Relaxed point defects in Ba3W2O9 (R-3c)

Each is one defect in a periodic cell, named by the atoms that it adds and removes. Nearby atoms may have rearranged, and its site needn't be the most stable one. Unless it was free, the lattice is the bulk crystal's, which may come from another functional.

H in place of one O atom (Ba12HO35W8, charge -1), loosely relaxed in r2SCAN:
56
Lattice="-5.0792 -8.7975 0 -10.1584 0 0 0 -5.865 -9.3336" pbc="T T T"
W -5.077 -8.802 -9.027
O -8.681 -11.76 -8.255
O -5.942 -10.193 -8.252
O -3.442 -8.865 -8.262
Ba -3.331 -5.821 -8.279
O -10.892 -13.015 -8.225
Ba -13.564 -11.804 -8.172
O -10.877 -10.456 -8.206
O -5.855 -7.367 -8.233
Ba -8.503 -8.752 -8.102
O -5.907 -13.203 -8.047
O -8.498 -5.82 -8.036
O -11.15 -7.228 -7.775
W -10.146 -5.84 -7.128
W -10.112 -11.777 -6.764
O -11.741 -11.785 -5.963
O -9.32 -10.344 -5.972
O -4.18 -4.373 -5.98
Ba -11.867 -8.945 -5.854
Ba -6.715 -11.703 -5.835
O -9.13 -7.223 -5.842
Ba -6.783 -5.864 -5.821
H -1.533 -5.539 -5.844
O -9.413 -4.405 -5.841
O -4.208 -10.209 -5.679
O -6.634 -8.812 -5.745
O -4.154 -7.392 -5.691
W -5.03 -8.776 -4.912
W -10.16 -5.837 -4.567
O -11.189 -7.213 -3.937
Ba -8.454 -8.699 -3.586
O -8.526 -5.836 -3.64
O -10.982 -4.392 -3.624
O -5.833 -10.061 -3.452
O -5.804 -7.503 -3.485
O -10.992 -10.258 -3.414
O -13.77 -8.828 -3.4
Ba -3.369 -5.865 -3.438
O -5.91 -4.308 -3.426
Ba -8.555 -2.996 -3.444
O -3.471 -2.891 -3.427
W -5.106 -2.887 -2.644
W -5.106 -8.805 -1.981
Ba -1.753 -2.961 -1.257
O -6.768 -8.772 -1.245
O -4.296 -7.369 -1.223
O -9.414 -7.282 -1.175
Ba -6.766 -5.832 -1.155
O -4.372 -4.205 -1.184
O -6.571 -2.894 -1.163
O -4.341 -1.652 -1.156
Ba -11.884 -8.838 -1.088
O -11.836 -5.839 -1.114
O -9.348 -4.434 -1.12
O -9.414 -1.419 -1.143
W -10.181 -5.848 -0.362

H in place of one O atom (Ba12HO35W8, atomic moments summing to 0.9 μB), loosely relaxed in r2SCAN:
56
Lattice="-5.0792 -8.7975 0 -10.1584 0 0 0 -5.865 -9.3336" pbc="T T T"
W -5.088 -8.798 -9.028
O -8.684 -11.744 -8.252
O -5.943 -10.197 -8.251
O -3.453 -8.851 -8.257
Ba -3.369 -5.828 -8.285
O -10.897 -13.009 -8.218
Ba -13.529 -11.749 -8.179
O -10.886 -10.452 -8.203
Ba -8.503 -8.792 -8.154
O -5.872 -7.364 -8.24
O -8.517 -5.834 -8.087
O -5.931 -13.227 -8.016
O -11.097 -7.236 -7.867
W -10.128 -5.839 -7.209
W -10.115 -11.768 -6.756
O -11.746 -11.774 -5.957
O -9.318 -10.333 -5.972
O -4.177 -4.366 -5.981
Ba -6.733 -11.669 -5.835
Ba -11.849 -8.906 -5.847
O -9.242 -7.174 -5.839
Ba -6.766 -5.864 -5.83
H -1.451 -5.697 -5.845
O -9.412 -4.484 -5.839
O -4.223 -10.209 -5.679
O -6.651 -8.787 -5.741
O -4.159 -7.385 -5.698
W -5.037 -8.767 -4.919
W -10.135 -5.831 -4.476
O -11.13 -7.216 -3.835
O -10.995 -4.41 -3.65
O -8.533 -5.851 -3.585
O -5.836 -10.055 -3.458
Ba -8.446 -8.749 -3.548
O -5.805 -7.497 -3.488
O -10.988 -10.272 -3.418
O -13.771 -8.813 -3.407
Ba -3.389 -5.876 -3.417
O -5.911 -4.318 -3.431
Ba -8.521 -2.93 -3.437
O -3.461 -2.9 -3.423
W -5.099 -2.902 -2.646
W -5.107 -8.797 -1.983
O -6.767 -8.768 -1.243
O -4.307 -7.363 -1.209
O -9.416 -7.28 -1.166
Ba -6.772 -5.824 -1.166
O -4.375 -4.206 -1.18
O -6.574 -2.898 -1.171
Ba -1.757 -2.938 -1.218
O -4.343 -1.651 -1.159
O -9.407 -1.414 -1.16
Ba -11.865 -8.831 -1.127
O -11.836 -5.828 -1.113
O -9.357 -4.432 -1.133
W -10.183 -5.845 -0.359

H in place of one O atom (Ba12HO35W8, charge +1), loosely relaxed in r2SCAN:
56
Lattice="-5.0792 -8.7975 0 -10.1584 0 0 0 -5.865 -9.3336" pbc="T T T"
W -5.074 -8.84 -9.047
O -5.887 -10.288 -8.289
O -5.912 -7.434 -8.26
O -10.886 -13.018 -8.179
O -8.653 -11.759 -8.191
Ba -13.489 -11.737 -8.157
O -10.868 -10.456 -8.19
Ba -8.424 -8.925 -8.238
O -3.448 -8.838 -8.249
O -11.013 -7.224 -8.161
Ba -3.422 -5.872 -8.161
O -8.559 -5.784 -8.159
H -5.821 -13.399 -7.954
W -10.061 -6.039 -7.227
W -10.142 -11.727 -6.717
O -11.779 -11.733 -5.933
O -9.331 -10.301 -5.945
O -9.379 -7.192 -5.875
O -1.449 -5.847 -5.865
O -9.448 -4.588 -5.864
O -4.234 -4.339 -5.932
Ba -6.776 -11.717 -5.808
Ba -11.872 -8.825 -5.792
Ba -6.735 -5.839 -5.802
O -4.264 -10.214 -5.711
O -6.713 -8.787 -5.74
O -4.254 -7.376 -5.733
W -5.086 -8.786 -4.945
W -10.207 -5.761 -4.354
O -10.994 -7.225 -3.646
O -8.542 -5.826 -3.644
O -5.829 -10.052 -3.473
O -13.771 -8.769 -3.465
Ba -8.448 -8.765 -3.491
O -5.834 -7.495 -3.486
O -10.996 -4.379 -3.536
O -5.876 -4.334 -3.452
Ba -8.47 -2.86 -3.456
O -10.992 -10.292 -3.418
Ba -3.425 -5.901 -3.45
O -3.438 -2.884 -3.439
W -5.07 -2.912 -2.655
W -5.098 -8.784 -1.997
Ba -6.787 -5.814 -1.293
Ba -11.838 -8.834 -1.163
O -6.736 -8.777 -1.218
O -4.316 -7.348 -1.212
O -4.333 -4.209 -1.202
O -6.563 -2.957 -1.188
Ba -1.73 -2.931 -1.17
O -4.352 -1.666 -1.162
O -9.343 -1.398 -1.224
O -9.358 -7.31 -1.117
O -11.795 -5.873 -1.095
O -9.324 -4.48 -1.112
W -10.156 -5.89 -0.324

H in place of one O atom (Ba12HO35W8, charge -3), loosely relaxed in r2SCAN:
56
Lattice="-5.0792 -8.7975 0 -10.1584 0 0 0 -5.865 -9.3336" pbc="T T T"
W -5.085 -8.836 -9.262
O -5.903 -10.321 -8.452
O -3.451 -8.808 -8.307
O -5.906 -7.414 -8.301
H -5.808 -13.438 -8.153
O -10.862 -13.028 -8.198
O -8.663 -11.755 -8.176
Ba -13.575 -11.697 -8.173
O -10.891 -10.467 -8.198
Ba -8.387 -8.797 -8.186
Ba -3.396 -5.98 -8.145
O -11.058 -7.27 -7.959
O -8.489 -5.729 -7.98
W -10.113 -5.927 -7.091
W -10.141 -11.742 -6.728
O -11.789 -11.738 -5.958
O -9.337 -10.319 -5.95
Ba -6.743 -5.866 -5.851
O -1.648 -5.666 -5.911
O -4.288 -4.356 -5.909
O -9.503 -4.317 -5.918
Ba -11.845 -8.832 -5.826
O -9.244 -7.319 -5.84
Ba -6.793 -11.735 -5.692
O -4.187 -10.162 -5.695
O -6.673 -8.832 -5.746
O -4.251 -7.349 -5.708
W -5.061 -8.773 -4.927
W -10.151 -5.828 -4.577
O -11.039 -7.233 -3.754
O -8.489 -5.747 -3.725
O -10.963 -4.419 -3.607
O -5.791 -10.062 -3.469
Ba -8.536 -8.814 -3.516
O -5.843 -7.505 -3.488
Ba -3.326 -5.79 -3.457
Ba -8.446 -2.943 -3.471
O -10.965 -10.253 -3.378
O -13.768 -8.751 -3.43
O -3.41 -2.818 -3.394
O -5.863 -4.356 -3.341
W -5.071 -2.911 -2.466
W -5.088 -8.773 -1.99
Ba -6.819 -5.827 -1.325
O -6.74 -8.751 -1.24
O -4.307 -7.342 -1.204
O -4.099 -4.323 -1.22
O -6.782 -2.857 -1.208
Ba -1.732 -2.929 -1.172
O -4.267 -1.477 -1.157
O -9.384 -1.387 -1.172
Ba -11.828 -8.85 -1.142
O -9.301 -7.259 -1.145
O -11.772 -5.926 -1.107
O -9.338 -4.446 -1.084
W -10.148 -5.883 -0.321

H in place of one O atom (Ba12HO35W8, charge -2, atomic moments summing to 0.9 μB), loosely relaxed in r2SCAN:
56
Lattice="-5.0792 -8.7975 0 -10.1584 0 0 0 -5.865 -9.3336" pbc="T T T"
W -5.099 -8.863 -9.045
O -5.91 -10.305 -8.292
O -3.465 -8.876 -8.269
O -10.903 -13.035 -8.209
O -8.679 -11.794 -8.189
O -10.879 -10.47 -8.192
O -5.901 -7.445 -8.245
H -5.831 -13.4 -8.14
Ba -13.564 -11.848 -8.126
Ba -8.544 -8.75 -8.119
Ba -3.305 -5.897 -8.122
O -11.054 -7.327 -7.974
O -8.477 -5.83 -7.993
W -10.153 -5.901 -7.075
W -10.162 -11.759 -6.733
O -11.805 -11.743 -5.954
O -9.338 -10.357 -5.928
Ba -6.806 -5.884 -5.862
O -1.696 -5.614 -5.886
O -4.32 -4.383 -5.921
O -9.513 -4.279 -5.885
Ba -11.822 -8.804 -5.848
O -9.272 -7.384 -5.831
Ba -6.782 -11.723 -5.745
O -4.204 -10.156 -5.71
O -6.675 -8.802 -5.741
O -4.242 -7.353 -5.728
W -5.056 -8.766 -4.926
W -10.173 -5.842 -4.613
O -11.058 -7.255 -3.743
O -8.499 -5.789 -3.72
Ba -8.509 -8.688 -3.566
O -10.989 -4.399 -3.605
O -5.821 -10.052 -3.475
O -5.841 -7.491 -3.474
Ba -3.272 -5.85 -3.521
O -5.889 -4.307 -3.457
Ba -8.585 -2.987 -3.535
O -11.007 -10.271 -3.412
O -13.781 -8.754 -3.435
O -3.449 -2.861 -3.432
W -5.09 -2.891 -2.656
W -5.107 -8.774 -1.99
Ba -6.817 -5.794 -1.351
O -6.756 -8.778 -1.234
O -4.313 -7.35 -1.202
O -4.354 -4.212 -1.216
O -6.573 -2.951 -1.185
Ba -1.719 -2.943 -1.176
O -4.368 -1.666 -1.156
O -9.37 -1.401 -1.213
Ba -11.875 -8.837 -1.115
O -9.358 -7.299 -1.144
O -11.805 -5.87 -1.087
O -9.325 -4.462 -1.085
W -10.158 -5.889 -0.329

H in place of one O atom (Ba12HO35W8, atomic moments summing to 0.9 μB), relaxed in HSE06:
56
Lattice="-5.0792 -8.7975 0 -10.1584 0 0 0 -5.865 -9.3336" pbc="T T T"
W -5.09 -8.797 -9.035
O -8.692 -11.742 -8.253
O -5.939 -10.194 -8.263
O -3.459 -8.849 -8.27
O -5.871 -7.367 -8.251
Ba -3.374 -5.819 -8.288
O -10.891 -13.005 -8.218
Ba -13.52 -11.752 -8.18
O -10.884 -10.457 -8.203
Ba -8.51 -8.795 -8.157
O -8.521 -5.834 -8.078
O -5.933 -13.232 -8.001
O -11.099 -7.232 -7.853
W -10.126 -5.839 -7.206
W -10.116 -11.767 -6.763
O -11.741 -11.775 -5.968
O -9.318 -10.337 -5.985
O -4.179 -4.362 -5.993
Ba -6.729 -11.671 -5.835
Ba -11.844 -8.908 -5.845
O -9.25 -7.166 -5.84
Ba -6.773 -5.867 -5.83
H -1.45 -5.698 -5.842
O -9.418 -4.492 -5.839
O -4.223 -10.206 -5.667
O -6.642 -8.783 -5.729
O -4.157 -7.388 -5.686
W -5.032 -8.768 -4.912
W -10.133 -5.831 -4.477
O -11.128 -7.214 -3.846
O -10.998 -4.415 -3.663
O -8.534 -5.848 -3.595
O -5.831 -10.049 -3.459
Ba -8.434 -8.744 -3.549
O -5.796 -7.502 -3.485
O -10.985 -10.276 -3.409
O -13.775 -8.814 -3.405
Ba -3.392 -5.883 -3.413
O -5.906 -4.314 -3.421
Ba -8.528 -2.925 -3.437
O -3.465 -2.899 -3.412
W -5.098 -2.902 -2.639
W -5.108 -8.798 -1.989
O -6.763 -8.769 -1.253
O -4.308 -7.369 -1.219
O -9.417 -7.276 -1.156
Ba -6.767 -5.816 -1.167
O -4.379 -4.199 -1.181
O -6.567 -2.899 -1.171
Ba -1.768 -2.938 -1.215
O -4.347 -1.656 -1.16
O -9.412 -1.412 -1.172
Ba -11.859 -8.839 -1.131
O -11.832 -5.832 -1.102
O -9.361 -4.434 -1.121
W -10.183 -5.845 -0.352

H in place of one O atom (Ba12HO35W8, charge -1), loosely relaxed in HSE06:
56
Lattice="-5.0792 -8.7975 0 -10.1584 0 0 0 -5.865 -9.3336" pbc="T T T"
W -5.078 -8.802 -9.035
O -8.688 -11.758 -8.255
O -5.94 -10.189 -8.264
O -3.448 -8.866 -8.274
Ba -3.328 -5.81 -8.28
O -10.886 -13.012 -8.225
Ba -13.56 -11.816 -8.172
O -10.875 -10.463 -8.205
O -5.85 -7.37 -8.245
Ba -8.511 -8.747 -8.098
O -5.905 -13.207 -8.037
O -8.503 -5.823 -8.027
O -11.154 -7.223 -7.755
W -10.143 -5.838 -7.124
W -10.112 -11.778 -6.77
O -11.737 -11.787 -5.975
O -9.32 -10.349 -5.984
O -4.184 -4.372 -5.991
Ba -11.864 -8.947 -5.85
Ba -6.706 -11.715 -5.836
O -9.135 -7.21 -5.842
Ba -6.798 -5.867 -5.822
H -1.53 -5.528 -5.841
O -9.418 -4.413 -5.84
O -4.208 -10.207 -5.664
O -6.626 -8.811 -5.735
O -4.154 -7.396 -5.681
W -5.027 -8.777 -4.905
W -10.158 -5.835 -4.569
O -11.189 -7.208 -3.953
Ba -8.445 -8.687 -3.59
O -8.529 -5.834 -3.647
O -10.982 -4.396 -3.634
O -5.831 -10.053 -3.454
O -5.795 -7.507 -3.486
O -10.988 -10.26 -3.404
O -13.776 -8.83 -3.397
Ba -3.365 -5.869 -3.439
O -5.907 -4.303 -3.416
Ba -8.568 -2.999 -3.445
O -3.476 -2.889 -3.416
W -5.106 -2.886 -2.637
W -5.107 -8.807 -1.988
O -6.765 -8.771 -1.258
Ba -1.764 -2.964 -1.264
O -4.297 -7.374 -1.237
O -9.415 -7.278 -1.164
Ba -6.761 -5.825 -1.154
O -4.377 -4.2 -1.186
O -6.564 -2.893 -1.165
O -4.342 -1.656 -1.157
O -9.422 -1.418 -1.154
Ba -11.881 -8.85 -1.085
O -11.83 -5.842 -1.102
O -9.35 -4.436 -1.104
W -10.18 -5.849 -0.354
